Relaxed structures from a DFT study of AlCl3 adsorbed on AlN(0001), with OH on three in four of the top Al atoms and H2O on the rest

They can include metastable forms and reference structures, such as a clean host or a free molecule. Learned potentials proposed many of the starting structures, and made any amorphous part.

A slab (Al48H24N48O12), relaxed in r2SCAN+rVV10 with the first 57 atoms held:
132
Lattice="10.7517 0 0 -5.3759 9.3113 0 0 0 28" pbc="T T F"
H 1.787 0.009 5.001
H -0.886 1.552 5
H 1.787 3.095 5.001
H 7.163 3.113 5
H 4.49 4.656 5.001
H 1.786 6.216 5.001
H 7.163 6.199 5.001
H -0.886 7.76 5.001
H 1.787 9.302 5.001
N 7.169 0.002 6.023
N 4.48 1.552 6.023
N 9.854 1.552 6.022
N 1.793 3.105 6.023
N 7.169 3.102 6.023
N -0.896 4.656 6.023
N 4.478 4.656 6.023
N -3.583 6.209 6.023
N 1.793 6.206 6.023
N -0.898 7.76 6.023
N 4.48 7.759 6.023
N -3.583 9.31 6.023
Al 3.62 0.064 6.588
Al 0.896 1.552 6.617
Al 6.199 1.552 6.587
Al 3.621 3.04 6.587
Al -1.756 3.167 6.588
Al 0.823 4.655 6.587
Al 6.272 4.655 6.618
Al -1.755 6.144 6.587
Al 3.62 6.271 6.587
Al 0.896 7.76 6.617
Al 6.199 7.759 6.587
Al 3.621 9.248 6.588
N 3.584 0 8.482
N 8.96 0 8.482
N 0.896 1.552 8.482
N 6.272 1.552 8.482
N -1.792 3.104 8.482
N 3.584 3.104 8.482
N 0.896 4.656 8.482
N 6.272 4.656 8.482
N -1.792 6.207 8.482
N 3.584 6.207 8.482
N -4.48 7.759 8.482
N 0.896 7.759 8.482
Al 1.792 0 9.071
Al 7.168 0 9.071
Al -0.896 1.552 9.071
Al 4.48 1.552 9.071
Al 1.792 3.104 9.071
Al 7.168 3.104 9.071
Al -0.896 4.656 9.071
Al 4.48 4.656 9.071
Al -3.584 6.207 9.071
Al 1.792 6.207 9.071
Al -0.896 7.759 9.071
Al 4.48 7.759 9.071
N 1.782 0.008 10.947
N 9.848 1.556 10.944
N 7.172 6.197 10.946
N 4.484 7.755 10.947
N 4.484 1.554 10.955
N 1.797 3.105 10.957
N 7.161 3.109 10.951
N -0.883 4.65 10.953
N 4.482 4.654 10.955
N 1.788 6.212 10.961
N -0.896 7.762 10.955
N 1.79 9.305 10.958
Al 3.576 0.01 11.546
Al 6.276 7.749 11.549
Al 0.881 1.565 11.558
Al 6.276 1.556 11.571
Al 3.59 3.103 11.586
Al 8.952 3.111 11.569
Al 0.904 4.653 11.593
Al 6.269 4.657 11.585
Al -1.787 6.193 11.557
Al 3.587 6.207 11.572
Al 0.893 7.758 11.574
Al 3.592 9.307 11.556
N 3.551 0.006 13.427
N 0.858 1.562 13.427
N 8.939 3.118 13.44
N -1.771 6.191 13.43
N 3.588 6.216 13.447
N -4.458 7.747 13.422
N 3.593 9.295 13.431
N 6.288 1.542 13.458
N 3.604 3.089 13.475
N 0.926 4.651 13.492
N 6.268 4.668 13.464
N 0.872 7.768 13.476
Al 1.755 0.011 13.961
Al -0.931 7.758 13.98
Al 1.81 9.308 14.005
Al 4.49 1.525 14.076
Al 9.814 1.562 14.051
Al 1.803 3.07 14.086
Al 7.158 3.119 14.089
Al -0.885 4.636 14.087
Al 4.478 4.667 14.085
Al -3.564 6.205 14.062
Al 1.808 6.218 14.075
Al 4.505 7.753 14.056
O 1.522 0.07 15.795
O 4.535 1.133 15.794
O 9.558 1.483 15.787
O 1.798 2.701 15.809
O 6.926 3.196 15.826
O -0.942 4.508 15.826
O 4.364 4.794 15.831
O -3.373 6.394 15.816
O 1.869 6.482 15.826
O -1.196 7.817 15.804
O 4.704 7.902 15.807
O 2.01 9.065 15.837
H -2.073 7.333 16.02
H 2.018 8.054 16.026
H -4.721 8.906 16.026
H 8.236 0.16 16.137
H 1.518 1.04 16.062
H -1.18 8.775 16.094
H -0.947 2.306 16.233
H -3.098 5.57 16.24
H 4.948 7.066 16.226
H 5.239 1.564 16.292
H 2.535 3.049 16.321
H 5.083 4.355 16.302
H -0.235 4.923 16.328
H 2.602 6.014 16.253
H 7.649 2.864 16.366

A slab (Al49Cl3H24N48O12), relaxed in r2SCAN+rVV10 with the first 57 atoms held:
136
Lattice="10.7517 0 0 -5.3759 9.3113 0 0 0 32" pbc="T T F"
H 1.787 0.009 5.001
H -0.886 1.552 5
H 1.787 3.095 5.001
H 7.163 3.113 5
H 4.49 4.656 5.001
H 1.786 6.216 5.001
H 7.163 6.199 5.001
H -0.886 7.76 5.001
H 1.787 9.302 5.001
N 7.169 0.002 6.023
N 4.48 1.552 6.023
N 9.854 1.552 6.022
N 1.793 3.105 6.023
N 7.169 3.102 6.023
N -0.896 4.656 6.023
N 4.478 4.656 6.023
N -3.583 6.209 6.023
N 1.793 6.206 6.023
N -0.898 7.76 6.023
N 4.48 7.759 6.023
N -3.583 9.31 6.023
Al 3.62 0.064 6.588
Al 0.896 1.552 6.617
Al 6.199 1.552 6.587
Al 3.621 3.04 6.587
Al -1.756 3.167 6.588
Al 0.823 4.655 6.587
Al 6.272 4.655 6.618
Al -1.755 6.144 6.587
Al 3.62 6.271 6.587
Al 0.896 7.76 6.617
Al 6.199 7.759 6.587
Al 3.621 9.248 6.588
N 3.584 0 8.482
N 8.96 0 8.482
N 0.896 1.552 8.482
N 6.272 1.552 8.482
N -1.792 3.104 8.482
N 3.584 3.104 8.482
N 0.896 4.656 8.482
N 6.272 4.656 8.482
N -1.792 6.207 8.482
N 3.584 6.207 8.482
N -4.48 7.759 8.482
N 0.896 7.759 8.482
Al 1.792 0 9.071
Al 7.168 0 9.071
Al -0.896 1.552 9.071
Al 4.48 1.552 9.071
Al 1.792 3.104 9.071
Al 7.168 3.104 9.071
Al -0.896 4.656 9.071
Al 4.48 4.656 9.071
Al -3.584 6.207 9.071
Al 1.792 6.207 9.071
Al -0.896 7.759 9.071
Al 4.48 7.759 9.071
N 1.782 0.001 10.946
N 7.161 3.106 10.948
N 7.17 6.199 10.949
N -0.897 1.553 10.954
N 4.478 1.554 10.95
N 1.797 3.103 10.955
N -0.894 4.651 10.953
N 4.483 4.656 10.959
N 1.793 6.213 10.952
N -0.894 7.761 10.95
N 4.478 7.758 10.959
N 1.797 9.31 10.953
Al 3.576 0.007 11.546
Al 8.963 0 11.583
Al 0.893 1.555 11.559
Al 6.271 1.552 11.569
Al 3.593 3.104 11.585
Al 8.946 3.102 11.567
Al 0.9 4.659 11.556
Al 6.273 4.652 11.589
Al -1.79 6.202 11.557
Al 3.587 6.206 11.579
Al 6.273 7.748 11.561
Al 0.899 7.766 11.563
N 6.262 1.54 13.438
N 0.895 1.558 13.438
N 8.942 3.104 13.446
N 0.908 4.663 13.439
N -1.769 6.201 13.439
N -4.467 7.741 13.436
N 0.886 7.766 13.442
N -1.82 9.308 13.421
N 8.972 0.005 13.479
N 3.593 3.096 13.479
N 6.277 4.655 13.463
N 3.573 6.209 13.469
Al -0.9 1.572 14.049
Al 1.797 3.105 14.03
Al -0.888 4.641 14.021
Al 1.782 6.217 14.033
Al -0.906 7.767 13.98
Al -3.602 9.308 14.002
Al 7.162 0.011 14.075
Al 4.481 1.525 14.071
Al 7.145 3.086 14.111
Al 4.491 4.662 14.104
Al -3.563 6.187 14.073
Al 4.492 7.747 14.071
O 4.356 1.173 15.79
O -0.787 1.773 15.815
O 6.878 2.903 15.812
O 1.592 3.135 15.792
O -0.755 4.506 15.788
O 4.445 4.773 15.839
O -3.181 6.192 15.796
O 1.729 6.488 15.82
O 4.739 7.822 15.816
O -1.106 7.874 15.809
O 1.727 9.03 15.8
O -3.823 9.12 15.806
H -4.633 8.517 15.996
H -1.921 7.39 16.114
H 1.694 7.472 16.074
H -1.118 8.858 16.064
H 2.353 3.399 16.331
H 5.075 4.203 16.298
H -1.505 4.889 16.274
H 4.476 7.055 16.34
H 7.243 0.418 16.444
H 9.833 1 16.381
H 4.981 1.634 16.362
H 1.545 0.503 16.546
H 7.504 3.088 16.536
H 6.903 6 16.459
H 1.524 5.882 16.616
Al 0.023 3.168 16.972
Cl 1.126 4.825 18.129
Cl 0.985 1.451 18.155
Cl -1.88 3.273 18.19

A slab (Al49Cl3H24N48O12), relaxed in r2SCAN+rVV10 with the first 57 atoms held:
136
Lattice="10.7517 0 0 -5.3759 9.3113 0 0 0 32" pbc="T T F"
H 1.787 0.009 5.001
H -0.886 1.552 5
H 1.787 3.095 5.001
H 7.163 3.113 5
H 4.49 4.656 5.001
H 1.786 6.216 5.001
H 7.163 6.199 5.001
H -0.886 7.76 5.001
H 1.787 9.302 5.001
N 7.169 0.002 6.023
N 4.48 1.552 6.023
N 9.854 1.552 6.022
N 1.793 3.105 6.023
N 7.169 3.102 6.023
N -0.896 4.656 6.023
N 4.478 4.656 6.023
N -3.583 6.209 6.023
N 1.793 6.206 6.023
N -0.898 7.76 6.023
N 4.48 7.759 6.023
N -3.583 9.31 6.023
Al 3.62 0.064 6.588
Al 0.896 1.552 6.617
Al 6.199 1.552 6.587
Al 3.621 3.04 6.587
Al -1.756 3.167 6.588
Al 0.823 4.655 6.587
Al 6.272 4.655 6.618
Al -1.755 6.144 6.587
Al 3.62 6.271 6.587
Al 0.896 7.76 6.617
Al 6.199 7.759 6.587
Al 3.621 9.248 6.588
N 3.584 0 8.482
N 8.96 0 8.482
N 0.896 1.552 8.482
N 6.272 1.552 8.482
N -1.792 3.104 8.482
N 3.584 3.104 8.482
N 0.896 4.656 8.482
N 6.272 4.656 8.482
N -1.792 6.207 8.482
N 3.584 6.207 8.482
N -4.48 7.759 8.482
N 0.896 7.759 8.482
Al 1.792 0 9.071
Al 7.168 0 9.071
Al -0.896 1.552 9.071
Al 4.48 1.552 9.071
Al 1.792 3.104 9.071
Al 7.168 3.104 9.071
Al -0.896 4.656 9.071
Al 4.48 4.656 9.071
Al -3.584 6.207 9.071
Al 1.792 6.207 9.071
Al -0.896 7.759 9.071
Al 4.48 7.759 9.071
N 1.785 0.011 10.948
N 7.175 3.106 10.948
N -3.583 6.204 10.948
N -0.9 7.759 10.944
N 4.482 7.753 10.948
N 1.792 9.302 10.942
N -0.896 1.557 10.952
N 4.477 1.559 10.956
N 1.792 3.108 10.969
N -0.893 4.654 10.967
N 4.484 4.651 10.956
N 1.788 6.203 10.952
Al 3.58 0 11.549
Al 6.279 1.552 11.54
Al -4.475 7.76 11.549
Al 3.59 9.308 11.546
Al 0.887 1.561 11.58
Al -1.791 3.106 11.598
Al 3.583 3.11 11.586
Al 0.893 4.66 11.604
Al 6.279 4.651 11.568
Al -1.792 6.207 11.576
Al 3.58 6.203 11.563
Al 0.888 7.751 11.557
N 3.568 0.01 13.424
N 6.279 1.532 13.407
N 6.287 4.65 13.437
N 3.584 6.2 13.442
N -4.469 7.77 13.427
N 0.878 7.756 13.42
N 3.587 9.29 13.418
N 0.879 1.56 13.459
N 3.594 3.108 13.502
N 8.956 3.098 13.494
N 0.898 4.667 13.508
N -1.801 6.221 13.454
Al 1.786 0.007 14.014
Al 4.494 1.532 13.99
Al -3.587 6.213 14.039
Al 4.488 7.747 14.01
Al 1.792 9.294 13.965
Al 9.833 1.527 14.089
Al 1.777 3.104 14.094
Al 7.152 3.085 14.089
Al -0.915 4.674 14.12
Al 4.506 4.676 14.053
Al 1.793 6.236 14.091
Al -0.907 7.77 14.063
O 1.818 0.265 15.806
O 9.64 1.168 15.802
O 4.665 1.351 15.807
O 6.784 2.787 15.77
O 1.649 2.861 15.836
O -1.178 4.892 15.82
O 4.556 4.909 15.818
O 6.976 6.279 15.801
O 1.737 6.615 15.804
O 4.635 7.629 15.779
O -0.95 8.1 15.781
O 1.868 9.096 15.779
H 5.554 1.785 16.048
H 1.846 8.04 15.966
H 4.622 0.362 16.054
H 1.734 1.233 16.064
H 8.023 0.24 16.167
H 4.659 8.496 16.221
H -3.021 5.907 16.29
H 4.796 4.139 16.356
H -0.599 7.447 16.395
H -0.796 1.758 16.49
H 2.094 3.414 16.486
H 6.937 3.39 16.523
H -0.686 4.477 16.528
H 2.314 6.288 16.533
H -3.748 8.97 16.608
Al 5.393 6.32 16.983
Cl -4.379 8.065 18.131
Cl 6.404 4.647 18.161
Cl 3.502 6.288 18.228

A slab (Al49Cl3H24N48O12), relaxed in r2SCAN+rVV10 with the first 57 atoms held:
136
Lattice="10.7517 0 0 -5.3759 9.3113 0 0 0 32" pbc="T T F"
H 1.787 0.009 5.001
H -0.886 1.552 5
H 1.787 3.095 5.001
H 7.163 3.113 5
H 4.49 4.656 5.001
H 1.786 6.216 5.001
H 7.163 6.199 5.001
H -0.886 7.76 5.001
H 1.787 9.302 5.001
N 7.169 0.002 6.023
N 4.48 1.552 6.023
N 9.854 1.552 6.022
N 1.793 3.105 6.023
N 7.169 3.102 6.023
N -0.896 4.656 6.023
N 4.478 4.656 6.023
N -3.583 6.209 6.023
N 1.793 6.206 6.023
N -0.898 7.76 6.023
N 4.48 7.759 6.023
N -3.583 9.31 6.023
Al 3.62 0.064 6.588
Al 0.896 1.552 6.617
Al 6.199 1.552 6.587
Al 3.621 3.04 6.587
Al -1.756 3.167 6.588
Al 0.823 4.655 6.587
Al 6.272 4.655 6.618
Al -1.755 6.144 6.587
Al 3.62 6.271 6.587
Al 0.896 7.76 6.617
Al 6.199 7.759 6.587
Al 3.621 9.248 6.588
N 3.584 0 8.482
N 8.96 0 8.482
N 0.896 1.552 8.482
N 6.272 1.552 8.482
N -1.792 3.104 8.482
N 3.584 3.104 8.482
N 0.896 4.656 8.482
N 6.272 4.656 8.482
N -1.792 6.207 8.482
N 3.584 6.207 8.482
N -4.48 7.759 8.482
N 0.896 7.759 8.482
Al 1.792 0 9.071
Al 7.168 0 9.071
Al -0.896 1.552 9.071
Al 4.48 1.552 9.071
Al 1.792 3.104 9.071
Al 7.168 3.104 9.071
Al -0.896 4.656 9.071
Al 4.48 4.656 9.071
Al -3.584 6.207 9.071
Al 1.792 6.207 9.071
Al -0.896 7.759 9.071
Al 4.48 7.759 9.071
N 1.789 0.001 10.949
N -0.899 1.558 10.948
N 7.166 6.195 10.949
N 7.17 0.002 10.951
N 4.482 1.553 10.959
N 1.798 3.097 10.951
N 7.164 3.11 10.956
N -0.888 4.655 10.952
N 4.471 4.654 10.959
N 1.79 6.21 10.952
N -0.893 7.762 10.952
N 4.482 7.758 10.951
Al 3.583 0.005 11.56
Al 8.967 0.001 11.564
Al 0.89 1.557 11.56
Al 6.273 1.555 11.573
Al -1.794 3.112 11.571
Al 3.583 3.098 11.6
Al 0.907 4.647 11.57
Al 6.256 4.652 11.578
Al -1.79 6.203 11.552
Al 3.581 6.211 11.577
Al 6.274 7.75 11.55
Al 0.902 7.764 11.56
N 8.973 0.002 13.441
N 0.879 1.539 13.425
N 0.918 4.642 13.449
N -1.789 6.207 13.431
N -4.462 7.737 13.43
N 0.899 7.776 13.438
N -1.809 9.304 13.446
N 6.286 1.551 13.458
N -1.793 3.13 13.457
N 3.584 3.083 13.495
N 6.24 4.659 13.456
N 3.57 6.23 13.459
Al 7.184 0 14.027
Al -0.875 4.673 14.045
Al 1.781 6.215 14.046
Al 7.173 6.189 14.018
Al -0.895 7.76 14.005
Al -3.601 9.305 13.975
Al 4.491 1.526 14.104
Al -0.903 1.568 14.056
Al 1.781 3.071 14.111
Al 7.158 3.117 14.061
Al 4.441 4.667 14.102
Al 4.493 7.761 14.065
O 7.451 0.087 15.823
O 4.487 1.148 15.799
O 9.587 1.551 15.799
O 1.529 2.707 15.802
O 7.023 3.353 15.805
O -0.795 4.933 15.806
O 4.186 4.911 15.81
O 7.134 5.929 15.82
O 1.584 6.308 15.809
O -0.809 7.642 15.769
O 4.742 7.889 15.81
O -3.849 9.212 15.793
H 7.058 4.926 15.994
H -4.74 8.703 16.01
H 8.338 0.475 16.08
H 1.587 0.79 16.209
H -0.901 8.517 16.198
H -0.569 4.161 16.345
H 2.301 5.88 16.307
H 4.725 7.054 16.298
H 5.045 1.593 16.44
H -0.442 1.824 16.371
H 7.644 2.889 16.377
H 1.67 3.324 16.54
H 4.483 4.292 16.48
H -3.013 6.268 16.569
H 1.658 8.897 16.615
Al -0.024 6.355 16.961
Cl 0.926 8.095 18.128
Cl 0.941 4.677 18.171
Cl -1.97 6.395 18.166

A slab (Al48H24N48O12), relaxed in r2SCAN+rVV10 with the first 57 atoms held:
132
Lattice="10.7517 0 0 -5.3759 9.3113 0 0 0 28" pbc="T T F"
H 1.787 0.009 5.001
H -0.886 1.552 5
H 1.787 3.095 5.001
H 7.163 3.113 5
H 4.49 4.656 5.001
H 1.786 6.216 5.001
H 7.163 6.199 5.001
H -0.886 7.76 5.001
H 1.787 9.302 5.001
N 7.169 0.002 6.023
N 4.48 1.552 6.023
N 9.854 1.552 6.022
N 1.793 3.105 6.023
N 7.169 3.102 6.023
N -0.896 4.656 6.023
N 4.478 4.656 6.023
N -3.583 6.209 6.023
N 1.793 6.206 6.023
N -0.898 7.76 6.023
N 4.48 7.759 6.023
N -3.583 9.31 6.023
Al 3.62 0.064 6.588
Al 0.896 1.552 6.617
Al 6.199 1.552 6.587
Al 3.621 3.04 6.587
Al -1.756 3.167 6.588
Al 0.823 4.655 6.587
Al 6.272 4.655 6.618
Al -1.755 6.144 6.587
Al 3.62 6.271 6.587
Al 0.896 7.76 6.617
Al 6.199 7.759 6.587
Al 3.621 9.248 6.588
N 3.584 0 8.482
N 8.96 0 8.482
N 0.896 1.552 8.482
N 6.272 1.552 8.482
N -1.792 3.104 8.482
N 3.584 3.104 8.482
N 0.896 4.656 8.482
N 6.272 4.656 8.482
N -1.792 6.207 8.482
N 3.584 6.207 8.482
N -4.48 7.759 8.482
N 0.896 7.759 8.482
Al 1.792 0 9.071
Al 7.168 0 9.071
Al -0.896 1.552 9.071
Al 4.48 1.552 9.071
Al 1.792 3.104 9.071
Al 7.168 3.104 9.071
Al -0.896 4.656 9.071
Al 4.48 4.656 9.071
Al -3.584 6.207 9.071
Al 1.792 6.207 9.071
Al -0.896 7.759 9.071
Al 4.48 7.759 9.071
N 1.78 0.005 10.948
N 9.846 1.557 10.948
N 7.167 6.199 10.945
N -0.899 7.764 10.945
N 1.791 9.307 10.945
N 4.486 1.558 10.953
N 1.8 3.097 10.955
N 7.168 3.108 10.956
N -0.886 4.652 10.956
N 4.483 4.66 10.963
N 1.793 6.205 10.963
N 4.478 7.753 10.952
Al 3.578 0.013 11.537
Al -1.792 6.201 11.549
Al 0.877 1.56 11.561
Al 6.28 1.552 11.575
Al -1.795 3.11 11.587
Al 3.594 3.106 11.588
Al 0.904 4.642 11.577
Al 6.274 4.653 11.588
Al 3.589 6.208 11.588
Al 6.269 7.749 11.552
Al 0.894 7.763 11.551
Al 3.584 9.308 11.563
N 3.557 0.014 13.415
N 0.857 1.552 13.43
N -1.782 6.21 13.419
N -4.474 7.748 13.429
N 0.87 7.753 13.425
N 3.583 9.296 13.43
N 6.29 1.537 13.454
N -1.791 3.128 13.476
N 3.61 3.102 13.478
N 0.926 4.627 13.471
N 6.284 4.663 13.465
N 3.577 6.218 13.495
Al 1.765 0.005 13.949
Al 1.778 6.206 14.003
Al -0.918 7.768 13.959
Al 4.499 1.533 14.066
Al 9.811 1.554 14.08
Al 1.808 3.056 14.077
Al 7.166 3.104 14.101
Al -0.877 4.669 14.073
Al 4.5 4.666 14.11
Al -3.562 6.207 14.061
Al 4.492 7.774 14.076
Al 1.801 9.287 14.063
O 1.633 0.122 15.793
O 4.522 1.18 15.801
O 9.558 1.512 15.809
O 1.842 2.652 15.794
O 7.034 3.099 15.845
O -0.64 4.933 15.798
O 1.528 6.279 15.825
O -3.239 6.369 15.795
O -1.093 7.931 15.796
O 4.7 7.924 15.833
O 1.737 8.896 15.784
O 4.567 4.798 15.851
H 1.631 1.138 16.017
H 0.643 5.802 16.04
H -1.051 8.936 16.013
H 1.516 7.252 16.08
H -1.945 7.501 16.081
H -4.537 8.937 16.11
H 9.704 0.651 16.215
H 5.309 1.514 16.25
H 7.802 2.706 16.279
H 2.546 3.026 16.333
H 5.257 4.249 16.251
H -1.439 5.156 16.289
H 4.529 7.109 16.322
H 7.726 0.059 16.35
H 6.787 6.192 16.398
